Relaxed point defects in InY3O6 (Ia-3)

Each is one defect in a periodic cell, named by the atoms that it adds and removes. Nearby atoms may have rearranged, and its site needn't be the most stable one. Unless it was free, the lattice is the bulk crystal's, which may come from another functional.

O in place of one In atom (In7O49Y24, charge -2, atomic moments summing to 0.9 μB), loosely relaxed in r2SCAN:
80
Lattice="0 0 -10.5074 0 10.5074 0 10.5074 0 0" pbc="T T T"
Y 5.253 2.641 -10.19
Y 0.029 7.871 -10.2
O 3.916 1.083 -9.599
O 0.914 3.925 -9.404
O 6.987 3.959 -9.367
O 8.887 9.189 -9.394
O 9.405 1.568 -9.274
O 1.642 6.559 -9.34
O 6.48 6.864 -9.283
O 4.091 8.779 -9.271
O 4.169 4.3 -9.177
O 6.603 1.159 -8.911
O 9.256 6.428 -8.909
O 1.281 9.336 -8.94
Y 4.928 0.007 -7.949
In 7.895 2.587 -7.932
Y 5.648 5.225 -7.937
Y 0.311 5.293 -7.859
In 2.665 7.873 -7.919
In 7.894 7.856 -7.918
Y 10.162 10.449 -7.893
O 9.207 4.001 -6.958
O 4.04 6.385 -6.896
O 6.547 9.288 -6.937
O 1.09 0.858 -6.618
O 6.417 3.61 -6.552
O 1.254 6.96 -6.56
O 8.789 1.215 -6.475
O 9.326 8.814 -6.545
O 3.65 9.165 -6.469
O 4.349 1.335 -6.382
O 1.633 3.914 -6.449
O 6.93 6.499 -6.448
Y 5.291 7.855 -5.667
Y 10.463 2.47 -5.62
O 0.778 4.566 -5.433
Y 2.681 0.333 -5.301
Y 7.898 4.838 -5.299
Y 7.864 10.108 -5.292
Y 2.704 5.678 -5.233
Y 5.272 2.587 -4.916
Y 0.053 7.894 -4.913
O 3.65 3.991 -4.154
O 6.895 1.222 -4.09
O 8.925 6.487 -4.146
O 1.675 9.236 -4.081
O 1.203 1.635 -3.959
O 9.259 3.511 -4
O 4.135 6.888 -3.997
O 6.441 8.843 -4.004
O 6.534 4.08 -3.654
O 9.26 9.322 -3.661
O 4.002 1.174 -3.566
O 1.312 6.492 -3.584
In 2.645 2.612 -2.654
Y 4.907 5.222 -2.652
Y 10.197 5.18 -2.734
In 7.918 7.842 -2.664
In 7.876 2.592 -2.646
In 2.652 7.886 -2.63
Y 0.392 10.506 -2.648
Y 5.629 10.491 -2.629
O 9.247 1.131 -1.657
O 1.291 4.045 -1.712
O 6.558 6.386 -1.662
O 4.014 9.295 -1.658
O 4.084 3.596 -1.358
O 6.461 1.614 -1.303
O 9.39 6.829 -1.333
O 1.174 8.876 -1.304
O 1.624 1.252 -1.163
O 8.903 3.965 -1.238
O 3.642 6.51 -1.208
O 6.91 9.201 -1.197
Y 0.008 2.619 -0.39
Y 5.276 7.832 -0.385
Y 7.908 0.339 -0.027
Y 2.624 4.894 -0.007
Y 7.938 5.578 -0.04
Y 2.664 10.137 -0.027

O in place of one In atom (In7O49Y24, charge -4, atomic moments summing to 0.9 μB), loosely relaxed in r2SCAN:
80
Lattice="0 0 -10.5074 0 10.5074 0 10.5074 0 0" pbc="T T T"
Y 5.248 2.646 -10.198
Y 0.065 7.849 -10.182
O 3.933 1.081 -9.602
O 0.887 3.935 -9.458
O 6.991 3.934 -9.389
O 1.69 6.57 -9.35
O 8.905 9.177 -9.393
O 9.427 1.519 -9.301
O 6.491 6.848 -9.272
O 4.119 8.781 -9.268
O 4.185 4.32 -9.204
O 6.616 1.138 -8.921
O 9.275 6.429 -8.886
O 1.306 9.353 -8.948
Y 4.943 0.004 -7.938
In 7.909 2.539 -7.949
Y 5.661 5.196 -7.929
In 7.914 7.841 -7.919
In 2.718 7.867 -7.925
Y 10.188 10.443 -7.877
Y 0.361 5.257 -7.815
O 9.227 3.892 -7.078
O 4.063 6.325 -6.852
O 6.57 9.272 -6.933
O 1.132 0.888 -6.647
O 6.462 3.596 -6.561
O 1.352 7.057 -6.582
O 8.828 1.177 -6.471
O 6.964 6.48 -6.461
O 9.342 8.793 -6.541
O 3.708 9.156 -6.464
O 4.368 1.338 -6.384
O 1.506 4.068 -6.298
Y 0.046 2.56 -5.674
Y 5.302 7.812 -5.654
Y 8.038 4.833 -5.356
Y 2.7 0.316 -5.317
O 10.335 5.419 -5.294
Y 7.889 10.092 -5.283
Y 2.587 5.636 -5.239
Y 5.295 2.598 -4.937
Y 0.02 7.753 -4.941
O 3.668 3.984 -4.158
O 6.886 1.202 -4.099
O 1.67 9.205 -4.109
O 1.232 1.617 -3.983
O 9.275 3.379 -4.003
O 8.731 6.528 -4.002
O 4.148 6.865 -3.996
O 6.419 8.858 -3.992
O 6.568 4.081 -3.674
O 9.266 9.296 -3.66
O 4.013 1.164 -3.57
O 1.36 6.493 -3.486
Y 10.185 5.163 -2.818
In 2.653 2.605 -2.674
In 7.877 2.57 -2.659
Y 4.927 5.214 -2.672
Y 0.404 10.486 -2.684
In 2.674 7.89 -2.633
In 7.898 7.861 -2.603
Y 5.623 10.493 -2.635
O 1.288 4.028 -1.772
O 9.252 1.094 -1.665
O 6.553 6.363 -1.607
O 4.023 9.288 -1.65
O 4.092 3.583 -1.372
O 6.47 1.602 -1.304
O 8.901 3.955 -1.264
O 9.412 6.823 -1.299
O 1.183 8.889 -1.299
O 1.638 1.246 -1.181
O 3.657 6.497 -1.206
O 6.9 9.191 -1.179
Y 0.021 2.632 -0.4
Y 5.269 7.8 -0.368
Y 7.933 0.323 -0.028
Y 2.593 4.877 -0.012
Y 7.977 5.559 -0.025
Y 2.672 10.15 -0.025

Y in place of one O atom (In8O47Y25, charge +1), loosely relaxed in r2SCAN:
80
Lattice="0 0 -10.5074 0 10.5074 0 10.5074 0 0" pbc="T T T"
Y 7.935 0.324 -10.506
Y 2.604 4.923 -10.477
Y 0.026 7.898 -10.166
O 4.15 1.117 -9.587
O 9.442 1.573 -9.252
O 6.899 3.954 -9.272
O 1.578 6.523 -9.315
O 6.483 6.984 -9.296
O 4.005 8.673 -9.308
O 8.901 9.222 -9.344
O 1.028 3.742 -9.208
O 4.193 4.234 -9.096
O 9.213 6.433 -8.891
O 1.291 9.386 -8.899
O 6.626 1.216 -8.754
In 8.103 2.648 -7.978
Y 5.625 5.517 -7.951
Y 5.033 10.098 -8.042
In 2.552 7.865 -7.879
In 7.958 7.861 -7.871
Y 5.044 2.516 -7.836
Y 0.26 5.308 -7.821
Y 10.147 10.452 -7.847
In 2.21 2.637 -7.687
O 3.953 6.436 -6.877
O 6.581 9.205 -6.905
O 9.107 4.102 -6.84
O 1.093 1.026 -6.629
O 6.145 3.73 -6.451
O 1.14 6.929 -6.516
O 9.327 8.869 -6.505
O 3.632 9.226 -6.503
O 8.808 1.28 -6.449
O 6.872 6.538 -6.404
O 1.307 4.069 -6.23
Y 5.228 7.876 -5.566
Y 10.387 2.576 -5.478
Y 2.58 5.61 -5.256
Y 7.831 10.169 -5.278
Y 2.659 0.31 -5.24
Y 7.805 4.921 -5.209
Y 10.496 7.91 -4.875
Y 5.293 2.611 -4.624
O 3.592 3.994 -4.106
O 8.866 6.53 -4.088
O 1.659 9.243 -4.082
O 6.961 1.267 -4
O 4.041 6.906 -3.996
O 6.426 8.854 -3.977
O 1.166 1.628 -3.928
O 9.294 3.661 -3.933
O 3.971 1.166 -3.57
O 1.253 6.443 -3.62
O 9.235 9.371 -3.625
O 6.534 4.098 -3.533
In 2.563 2.655 -2.653
Y 4.851 5.316 -2.675
In 7.969 2.604 -2.609
Y 10.153 5.275 -2.622
In 2.599 7.881 -2.62
In 7.903 7.891 -2.632
Y 5.629 10.448 -2.628
Y 0.381 10.502 -2.608
O 3.99 9.311 -1.658
O 9.288 1.149 -1.584
O 1.255 4.104 -1.617
O 6.522 6.401 -1.646
O 4.029 3.673 -1.397
O 6.534 1.562 -1.334
O 9.34 6.889 -1.269
O 1.193 8.894 -1.264
O 3.591 6.511 -1.196
O 6.896 9.227 -1.163
O 1.668 1.294 -1.128
O 8.874 3.973 -1.139
Y 0.03 2.637 -0.363
Y 5.243 7.845 -0.441
Y 5.347 2.731 -0.056
Y 7.901 5.624 -0.023
Y 2.689 10.182 -0.016

Y in place of one O atom (In8O47Y25, charge +3), loosely relaxed in r2SCAN:
80
Lattice="0 0 -10.5074 0 10.5074 0 10.5074 0 0" pbc="T T T"
Y 2.602 4.906 -10.471
Y 0.015 7.868 -10.161
O 4.088 1.151 -9.521
O 9.458 1.548 -9.275
O 1.579 6.488 -9.314
O 6.474 7.014 -9.292
O 4.007 8.657 -9.337
O 8.907 9.213 -9.346
O 6.819 3.907 -9.216
O 1.178 3.614 -9.117
O 4.18 4.13 -9.02
O 9.208 6.402 -8.877
O 1.307 9.369 -8.891
O 6.645 1.18 -8.763
Y 5.027 10.064 -8.153
In 8.186 2.637 -8.012
Y 5.209 2.592 -7.911
Y 5.602 5.596 -7.939
In 2.537 7.882 -7.887
In 7.968 7.874 -7.863
Y 10.158 10.443 -7.858
Y 0.292 5.289 -7.826
In 2.342 2.647 -7.545
O 3.941 6.522 -6.893
O 6.573 9.272 -6.896
O 9.114 4.108 -6.841
O 1.125 1.075 -6.69
O 8.828 1.276 -6.461
O 1.145 6.932 -6.52
O 9.343 8.866 -6.502
O 3.718 9.393 -6.511
O 6.109 3.721 -6.389
O 6.857 6.553 -6.402
O 1.349 4.068 -6.223
Y 5.236 7.926 -5.563
Y 10.378 2.594 -5.487
Y 7.891 10.154 -5.259
Y 2.553 0.287 -5.205
Y 7.817 4.934 -5.2
Y 2.573 5.649 -5.239
Y 10.474 7.873 -4.866
Y 5.265 2.709 -4.585
O 6.905 1.277 -4.082
O 3.565 4.026 -4.075
O 8.848 6.517 -4.069
O 1.621 9.226 -4.085
O 4.036 6.942 -3.997
O 6.445 8.864 -3.992
O 1.127 1.614 -3.933
O 9.278 3.66 -3.934
O 3.969 1.153 -3.697
O 1.244 6.434 -3.604
O 9.232 9.348 -3.613
O 6.51 4.091 -3.501
In 2.521 2.668 -2.679
Y 4.832 5.359 -2.663
Y 5.62 10.435 -2.677
In 7.976 2.59 -2.621
Y 10.14 5.266 -2.599
In 2.576 7.873 -2.603
In 7.901 7.88 -2.617
Y 0.351 10.483 -2.592
O 3.977 9.327 -1.673
O 9.292 1.164 -1.592
O 1.25 4.113 -1.579
O 6.519 6.395 -1.64
O 6.527 1.537 -1.38
O 4.012 3.661 -1.415
O 1.177 8.887 -1.253
O 1.686 1.292 -1.16
O 3.587 6.505 -1.178
O 9.32 6.869 -1.249
O 6.885 9.233 -1.184
O 8.871 3.951 -1.104
Y 5.25 7.849 -0.475
Y 0.061 2.626 -0.345
Y 5.302 2.664 -0.146
Y 7.956 0.301 -0.026
Y 7.89 5.609 -0.012
Y 2.653 10.167 -0.04

Y in place of one O atom (In8O47Y25, charge +5), loosely relaxed in r2SCAN:
80
Lattice="0 0 -10.5074 0 10.5074 0 10.5074 0 0" pbc="T T T"
Y 10.486 7.869 -10.166
O 3.984 8.682 -9.362
O 9.479 1.548 -9.304
O 1.019 3.723 -9.314
O 1.575 6.513 -9.333
O 6.436 6.996 -9.274
O 8.9 9.237 -9.32
O 6.677 3.847 -9.116
O 3.763 1.262 -8.956
O 9.186 6.41 -8.886
O 1.289 9.334 -8.887
O 6.56 1.167 -8.808
O 3.95 3.983 -8.779
In 2.218 2.634 -8.067
Y 5.076 9.988 -8.148
In 8.256 2.628 -8.036
Y 0.297 5.334 -7.857
Y 5.554 5.604 -7.897
In 2.531 7.884 -7.886
Y 10.196 10.438 -7.863
Y 5.27 2.57 -7.775
In 7.975 7.869 -7.845
O 1.362 1.162 -6.853
O 9.157 4.111 -6.862
O 3.939 6.584 -6.885
O 6.615 9.278 -6.864
O 8.938 1.297 -6.466
O 1.597 3.971 -6.47
O 1.153 6.898 -6.515
O 9.382 8.882 -6.505
O 3.778 9.438 -6.493
O 6.853 6.536 -6.413
O 6.027 3.761 -6.256
Y 10.505 2.642 -5.546
Y 5.266 7.934 -5.53
Y 2.605 5.628 -5.261
Y 2.551 0.235 -5.182
Y 7.843 4.93 -5.199
Y 7.941 10.165 -5.243
Y 10.475 7.846 -4.873
Y 5.346 2.74 -4.435
O 6.953 1.276 -4.053
O 8.844 6.511 -4.075
O 1.616 9.2 -4.086
O 1.136 1.584 -3.971
O 9.339 3.648 -3.976
O 3.576 4.008 -4.044
O 4.044 6.93 -4
O 6.477 8.877 -3.985
O 3.984 1.144 -3.757
O 1.254 6.407 -3.627
O 9.252 9.325 -3.61
O 6.575 4.129 -3.42
In 2.533 2.656 -2.69
Y 5.626 10.421 -2.682
In 7.996 2.595 -2.625
Y 10.13 5.276 -2.616
Y 4.845 5.378 -2.639
In 2.58 7.864 -2.622
In 7.902 7.879 -2.621
Y 0.348 10.465 -2.613
O 3.969 9.36 -1.658
O 9.268 1.137 -1.628
O 1.256 4.105 -1.645
O 6.514 6.421 -1.627
O 6.456 1.556 -1.341
O 4.036 3.677 -1.335
O 1.174 8.884 -1.251
O 3.583 6.527 -1.186
O 9.295 6.861 -1.244
O 6.882 9.244 -1.179
O 1.736 1.301 -1.148
O 8.83 3.953 -1.11
Y 0.012 2.625 -0.454
Y 5.251 7.865 -0.477
Y 5.246 2.611 -0.052
Y 7.955 0.291 -0.041
Y 2.552 4.958 -0.039
Y 7.869 5.623 -0.019
Y 2.592 10.106 -0.033

Y in place of one O atom (In8O47Y25, charge +2, atomic moments summing to 0.6 μB), loosely relaxed in r2SCAN:
80
Lattice="0 0 -10.5074 0 10.5074 0 10.5074 0 0" pbc="T T T"
Y 2.61 4.912 -10.47
Y 0.023 7.882 -10.166
O 4.113 1.139 -9.546
O 9.452 1.557 -9.265
O 1.577 6.503 -9.315
O 6.481 6.998 -9.297
O 4.011 8.669 -9.322
O 8.907 9.217 -9.345
O 6.865 3.929 -9.248
O 1.113 3.668 -9.145
O 4.194 4.193 -9.077
O 9.21 6.417 -8.886
O 1.303 9.376 -8.896
O 6.635 1.2 -8.772
Y 5.034 10.083 -8.094
In 8.146 2.64 -8.006
Y 5.613 5.549 -7.951
Y 5.125 2.559 -7.861
In 2.55 7.873 -7.883
In 7.963 7.866 -7.869
Y 10.157 10.449 -7.855
Y 0.271 5.3 -7.822
In 2.28 2.684 -7.576
O 3.946 6.476 -6.888
O 6.579 9.235 -6.9
O 9.1 4.102 -6.845
O 1.11 1.062 -6.665
O 8.811 1.274 -6.461
O 1.145 6.934 -6.52
O 9.336 8.868 -6.506
O 3.673 9.302 -6.504
O 6.116 3.751 -6.419
O 6.866 6.548 -6.407
O 1.295 4.086 -6.202
Y 5.232 7.895 -5.567
Y 10.368 2.582 -5.481
Y 7.862 10.157 -5.269
Y 2.598 0.294 -5.223
Y 7.802 4.928 -5.207
Y 2.579 5.629 -5.247
Y 10.485 7.891 -4.872
Y 5.285 2.656 -4.615
O 3.579 4.003 -4.093
O 8.856 6.522 -4.08
O 1.638 9.236 -4.087
O 6.937 1.269 -4.038
O 4.041 6.919 -3.996
O 6.43 8.864 -3.988
O 1.147 1.622 -3.933
O 9.278 3.66 -3.93
O 3.971 1.154 -3.644
O 1.25 6.442 -3.61
O 9.234 9.359 -3.619
O 6.517 4.084 -3.519
In 2.543 2.659 -2.667
Y 4.841 5.329 -2.668
In 7.97 2.596 -2.611
Y 10.148 5.268 -2.611
In 2.592 7.877 -2.612
In 7.901 7.883 -2.627
Y 5.625 10.443 -2.65
Y 0.368 10.493 -2.599
O 3.985 9.318 -1.665
O 9.292 1.157 -1.588
O 1.253 4.109 -1.593
O 6.522 6.395 -1.648
O 6.53 1.551 -1.354
O 4.02 3.657 -1.409
O 9.331 6.879 -1.261
O 1.189 8.89 -1.26
O 3.59 6.505 -1.188
O 6.892 9.228 -1.177
O 1.677 1.292 -1.145
O 8.876 3.961 -1.118
Y 5.247 7.843 -0.459
Y 0.049 2.63 -0.35
Y 5.327 2.703 -0.091
Y 7.946 0.311 -0.013
Y 7.894 5.615 -0.018
Y 2.677 10.178 -0.026

Y in place of one O atom (In8O47Y25, charge +4, atomic moments summing to 0.6 μB), loosely relaxed in r2SCAN:
80
Lattice="0 0 -10.5074 0 10.5074 0 10.5074 0 0" pbc="T T T"
Y 10.498 7.871 -10.172
O 9.466 1.549 -9.299
O 1.072 3.679 -9.268
O 1.581 6.507 -9.329
O 6.448 6.987 -9.278
O 4.004 8.703 -9.335
O 8.903 9.229 -9.332
O 3.795 1.269 -9.154
O 6.722 3.878 -9.172
O 9.196 6.408 -8.89
O 1.293 9.339 -8.893
O 6.578 1.177 -8.793
O 3.983 3.996 -8.78
Y 5.009 10.056 -8.084
In 2.283 2.623 -7.956
In 8.226 2.634 -8.033
Y 0.301 5.318 -7.854
Y 5.581 5.582 -7.899
In 2.537 7.877 -7.877
In 7.964 7.875 -7.858
Y 10.184 10.437 -7.865
Y 5.254 2.559 -7.761
O 9.157 4.108 -6.864
O 3.942 6.534 -6.884
O 6.585 9.276 -6.878
O 1.3 1.139 -6.838
O 8.91 1.29 -6.468
O 1.147 6.897 -6.515
O 9.363 8.879 -6.508
O 3.708 9.35 -6.485
O 1.538 3.992 -6.418
O 6.863 6.548 -6.412
O 6.105 3.78 -6.311
Y 10.479 2.63 -5.542
Y 5.254 7.916 -5.539
Y 2.597 5.622 -5.254
Y 7.914 10.165 -5.254
Y 2.606 0.3 -5.206
Y 7.839 4.927 -5.201
Y 10.488 7.87 -4.874
Y 5.293 2.698 -4.525
O 6.932 1.274 -4.056
O 8.855 6.521 -4.078
O 1.641 9.236 -4.101
O 1.148 1.603 -3.975
O 9.328 3.65 -3.97
O 3.574 4.01 -4.04
O 4.046 6.922 -3.993
O 6.464 8.872 -3.988
O 3.973 1.154 -3.654
O 1.255 6.424 -3.622
O 9.247 9.339 -3.62
O 6.544 4.103 -3.473
In 2.539 2.657 -2.671
Y 5.629 10.428 -2.67
In 7.975 2.597 -2.631
Y 10.135 5.276 -2.619
Y 4.85 5.358 -2.641
In 2.589 7.878 -2.624
In 7.904 7.88 -2.625
Y 0.357 10.48 -2.625
O 9.267 1.145 -1.627
O 1.257 4.114 -1.623
O 6.516 6.415 -1.631
O 3.978 9.349 -1.647
O 6.469 1.553 -1.332
O 4.034 3.681 -1.326
O 1.174 8.888 -1.262
O 1.701 1.294 -1.158
O 3.589 6.524 -1.179
O 9.305 6.862 -1.25
O 6.89 9.235 -1.18
O 8.842 3.956 -1.122
Y 5.254 7.864 -0.46
Y 0.018 2.625 -0.43
Y 7.949 0.296 -0.038
Y 5.25 2.612 -0.037
Y 2.57 4.943 -0.016
Y 7.87 5.613 -0.018
Y 2.609 10.128 -0.033

In in place of one O atom (In9O47Y24, charge +1), loosely relaxed in r2SCAN:
80
Lattice="0 0 -10.5074 0 10.5074 0 10.5074 0 0" pbc="T T T"
Y 2.616 4.915 -10.493
Y 7.932 5.635 -10.494
Y 5.352 2.656 -10.194
Y 0.041 7.885 -10.137
O 4.04 1.048 -9.643
O 0.87 3.915 -9.448
O 6.975 4.009 -9.29
O 1.676 6.575 -9.306
O 8.879 9.209 -9.336
O 9.579 1.604 -9.221
O 6.456 6.891 -9.248
O 4.121 8.786 -9.24
O 6.687 1.192 -8.858
O 4.036 4.134 -8.892
O 9.256 6.456 -8.851
O 1.298 9.373 -8.853
In 1.554 1.888 -8.709
Y 5.025 10.399 -8.047
In 7.957 2.647 -7.864
Y 0.361 5.31 -7.85
Y 5.679 5.306 -7.883
In 2.655 7.905 -7.865
In 7.887 7.851 -7.872
Y 10.055 10.357 -7.787
In 3.458 2.927 -7.147
O 4.013 6.456 -6.856
O 6.569 9.321 -6.891
O 9.275 4.082 -6.844
O 1.084 0.896 -6.58
O 6.424 3.628 -6.494
O 1.222 6.947 -6.491
O 9.284 8.791 -6.463
O 3.738 9.386 -6.453
O 8.837 1.266 -6.417
O 1.636 4 -6.398
O 6.891 6.529 -6.399
Y 0.015 2.593 -5.557
Y 5.281 7.907 -5.596
Y 7.923 4.919 -5.251
Y 2.597 0.274 -5.155
Y 2.647 5.663 -5.216
Y 7.886 10.141 -5.219
Y 0.014 7.891 -4.865
Y 5.386 2.691 -4.762
O 6.927 1.269 -4.053
O 3.685 4.01 -4.088
O 8.899 6.539 -4.081
O 9.355 3.629 -3.973
O 4.105 6.909 -3.974
O 6.442 8.893 -3.958
O 1.655 9.221 -4.04
O 1.211 1.64 -3.898
O 4.05 1.188 -3.699
O 6.561 4.123 -3.606
O 1.288 6.446 -3.619
O 9.262 9.35 -3.601
Y 5.641 0.008 -2.593
In 2.673 2.645 -2.62
In 7.91 2.635 -2.639
Y 4.912 5.289 -2.608
Y 10.164 5.296 -2.645
In 2.646 7.857 -2.603
In 7.908 7.895 -2.606
Y 0.378 10.5 -2.589
O 9.248 1.167 -1.655
O 1.305 4.109 -1.71
O 4.018 9.302 -1.676
O 6.558 6.433 -1.625
O 6.5 1.648 -1.287
O 4.113 3.645 -1.272
O 9.374 6.903 -1.26
O 1.192 8.867 -1.27
O 8.834 4.031 -1.238
O 3.64 6.519 -1.162
O 1.662 1.291 -1.128
O 6.912 9.26 -1.143
Y 10.446 2.713 -0.55
Y 5.292 7.861 -0.383
Y 7.954 0.357 -0.002
Y 2.695 10.096 -0.049

In in place of one O atom (In9O47Y24, charge +3), loosely relaxed in r2SCAN:
80
Lattice="0 0 -10.5074 0 10.5074 0 10.5074 0 0" pbc="T T T"
Y 7.898 0.347 -10.494
Y 5.272 2.639 -10.295
Y 10.488 7.881 -10.161
O 1.059 3.691 -9.294
O 6.834 3.988 -9.316
O 1.584 6.499 -9.339
O 6.42 6.938 -9.251
O 3.987 8.698 -9.34
O 8.865 9.246 -9.322
O 3.66 1.214 -9.247
O 9.337 1.623 -9.233
O 9.206 6.423 -8.882
O 1.26 9.335 -8.883
O 6.398 1.292 -8.686
O 4.014 3.886 -8.699
Y 4.986 10.068 -8.077
In 2.235 2.568 -8.037
In 7.999 2.683 -7.902
Y 0.299 5.298 -7.858
Y 5.63 5.393 -7.899
In 2.553 7.846 -7.884
In 7.93 7.849 -7.859
Y 10.132 10.465 -7.865
In 4.879 2.317 -7.322
O 3.968 6.457 -6.897
O 6.566 9.256 -6.884
O 1.297 1.116 -6.842
O 9.199 4.108 -6.836
O 6.346 3.613 -6.469
O 1.567 3.953 -6.453
O 1.161 6.872 -6.514
O 9.345 8.87 -6.509
O 3.688 9.299 -6.483
O 8.89 1.28 -6.424
O 6.864 6.499 -6.404
Y 10.483 2.618 -5.551
Y 5.257 7.86 -5.556
Y 2.617 5.577 -5.268
Y 2.622 0.296 -5.207
Y 7.889 4.925 -5.197
Y 7.894 10.148 -5.246
Y 10.505 7.871 -4.885
Y 5.372 2.677 -4.524
O 8.885 6.523 -4.078
O 1.644 9.239 -4.102
O 6.96 1.257 -3.992
O 1.183 1.6 -3.974
O 9.349 3.631 -3.951
O 3.627 3.973 -4.045
O 4.056 6.877 -3.992
O 6.439 8.868 -3.975
O 4.012 1.154 -3.667
O 1.275 6.412 -3.641
O 9.243 9.335 -3.628
O 6.575 4.127 -3.504
In 2.587 2.631 -2.628
In 7.963 2.606 -2.58
Y 4.859 5.314 -2.613
Y 10.162 5.275 -2.611
In 2.599 7.862 -2.631
In 7.903 7.886 -2.618
Y 5.633 10.442 -2.613
Y 0.349 10.484 -2.622
O 3.972 9.324 -1.653
O 9.242 1.118 -1.582
O 1.273 4.094 -1.614
O 6.52 6.424 -1.641
O 6.442 1.591 -1.257
O 4.062 3.651 -1.261
O 9.325 6.881 -1.267
O 1.159 8.871 -1.281
O 1.646 1.278 -1.159
O 8.878 3.976 -1.152
O 3.59 6.502 -1.174
O 6.882 9.24 -1.138
Y 10.483 2.618 -0.399
Y 5.249 7.843 -0.437
Y 2.585 4.912 -0.013
Y 7.876 5.616 -0.018
Y 2.596 10.117 -0.032

In in place of one O atom (In9O47Y24, charge +5), loosely relaxed in r2SCAN:
80
Lattice="0 0 -10.5074 0 10.5074 0 10.5074 0 0" pbc="T T T"
Y 10.485 7.868 -10.144
O 9.403 1.574 -9.26
O 1.009 3.717 -9.291
O 1.58 6.501 -9.325
O 6.432 6.98 -9.254
O 4.004 8.718 -9.335
O 8.884 9.235 -9.306
O 6.738 3.926 -9.205
O 9.191 6.414 -8.867
O 1.285 9.332 -8.863
O 6.483 1.24 -8.785
O 3.728 1.285 -8.768
O 3.948 3.98 -8.782
Y 5.073 10.006 -8.074
In 2.174 2.641 -8.004
In 8.147 2.642 -7.958
Y 5.572 5.545 -7.912
In 2.542 7.862 -7.879
In 5.135 2.54 -7.799
Y 0.287 5.327 -7.84
In 7.965 7.85 -7.832
Y 10.166 10.444 -7.85
O 3.946 6.533 -6.886
O 1.32 1.145 -6.817
O 9.159 4.103 -6.834
O 6.618 9.243 -6.845
O 1.157 6.89 -6.502
O 9.374 8.866 -6.491
O 3.768 9.389 -6.452
O 8.905 1.28 -6.435
O 6.132 3.548 -6.414
O 1.572 3.964 -6.435
O 6.837 6.476 -6.398
Y 10.482 2.617 -5.524
Y 5.265 7.888 -5.522
Y 2.597 5.611 -5.25
Y 2.541 0.217 -5.173
Y 7.86 4.917 -5.183
Y 7.935 10.139 -5.218
Y 10.48 7.838 -4.858
Y 5.335 2.671 -4.523
O 3.597 3.969 -4.072
O 8.848 6.492 -4.069
O 1.611 9.189 -4.062
O 6.942 1.249 -4.031
O 9.334 3.635 -3.956
O 4.037 6.902 -3.991
O 6.467 8.847 -3.966
O 1.137 1.571 -3.943
O 3.982 1.12 -3.75
O 1.257 6.393 -3.612
O 9.252 9.309 -3.59
O 6.542 4.09 -3.501
In 2.546 2.632 -2.667
Y 4.844 5.344 -2.65
Y 5.616 10.404 -2.661
In 7.99 2.573 -2.632
Y 10.139 5.262 -2.599
In 2.582 7.845 -2.606
In 7.9 7.864 -2.601
Y 0.344 10.456 -2.588
O 9.257 1.116 -1.596
O 1.252 4.079 -1.628
O 6.51 6.388 -1.621
O 3.961 9.332 -1.642
O 6.468 1.541 -1.334
O 4.039 3.659 -1.334
O 3.587 6.502 -1.177
O 9.314 6.86 -1.239
O 1.184 8.877 -1.225
O 6.874 9.225 -1.159
O 1.722 1.289 -1.105
O 8.814 3.942 -1.127
Y 5.247 7.843 -0.452
Y 10.492 2.614 -0.417
Y 5.38 2.725 -0.053
Y 7.932 0.29 -0.019
Y 2.555 4.928 -0.028
Y 7.882 5.621 -0.005
Y 2.59 10.091 -0.017

In in place of one O atom (In9O47Y24, charge +2, atomic moments summing to 0.8 μB), loosely relaxed in r2SCAN:
80
Lattice="0 0 -10.5074 0 10.5074 0 10.5074 0 0" pbc="T T T"
Y 2.633 4.918 -10.501
Y 7.927 5.628 -10.502
Y 5.312 2.654 -10.162
Y 0.018 7.885 -10.147
O 3.799 1.132 -9.476
O 1.049 3.734 -9.335
O 6.941 3.999 -9.308
O 1.653 6.563 -9.322
O 6.47 6.904 -9.251
O 4.127 8.804 -9.268
O 8.88 9.217 -9.338
O 9.464 1.617 -9.227
O 6.592 1.183 -8.872
O 4.032 4.149 -8.873
O 9.269 6.435 -8.861
O 1.318 9.435 -8.884
In 1.781 1.749 -8.752
Y 5.009 10.37 -8.026
In 7.93 2.641 -7.876
Y 0.377 5.286 -7.855
Y 5.693 5.327 -7.89
In 2.646 7.902 -7.877
In 7.909 7.851 -7.872
Y 10.039 10.402 -7.822
In 3.455 3.082 -7.037
O 9.26 4.084 -6.859
O 4.01 6.458 -6.866
O 6.568 9.323 -6.894
O 1.186 1.006 -6.731
O 6.394 3.615 -6.499
O 1.213 6.95 -6.51
O 9.307 8.823 -6.482
O 3.723 9.377 -6.458
O 8.86 1.27 -6.419
O 6.903 6.534 -6.403
O 1.616 4.055 -6.345
Y 0.007 2.618 -5.576
Y 5.294 7.901 -5.593
Y 2.601 0.286 -5.166
Y 7.921 4.92 -5.249
Y 2.642 5.706 -5.195
Y 7.897 10.142 -5.225
Y 0.003 7.889 -4.873
Y 5.405 2.686 -4.734
O 3.678 4.007 -4.099
O 8.9 6.532 -4.082
O 1.651 9.234 -4.061
O 6.947 1.267 -4.044
O 9.354 3.626 -3.976
O 4.118 6.912 -3.97
O 6.457 8.888 -3.973
O 1.204 1.627 -3.921
O 4.045 1.179 -3.709
O 6.569 4.117 -3.592
O 1.281 6.454 -3.609
O 9.266 9.349 -3.607
In 2.658 2.648 -2.621
In 7.917 2.635 -2.618
Y 4.915 5.284 -2.609
Y 10.164 5.283 -2.638
In 2.649 7.852 -2.622
In 7.914 7.887 -2.616
Y 0.36 10.5 -2.594
Y 5.661 10.505 -2.614
O 1.293 4.095 -1.669
O 4.04 9.292 -1.703
O 9.25 1.171 -1.639
O 6.563 6.42 -1.632
O 6.463 1.646 -1.269
O 4.102 3.632 -1.267
O 9.372 6.898 -1.261
O 1.189 8.852 -1.29
O 8.856 4.022 -1.213
O 3.647 6.522 -1.166
O 6.92 9.254 -1.161
O 1.661 1.278 -1.076
Y 10.44 2.691 -0.483
Y 5.319 7.852 -0.401
Y 2.703 10.017 -0.12
Y 7.926 0.362 -0.005
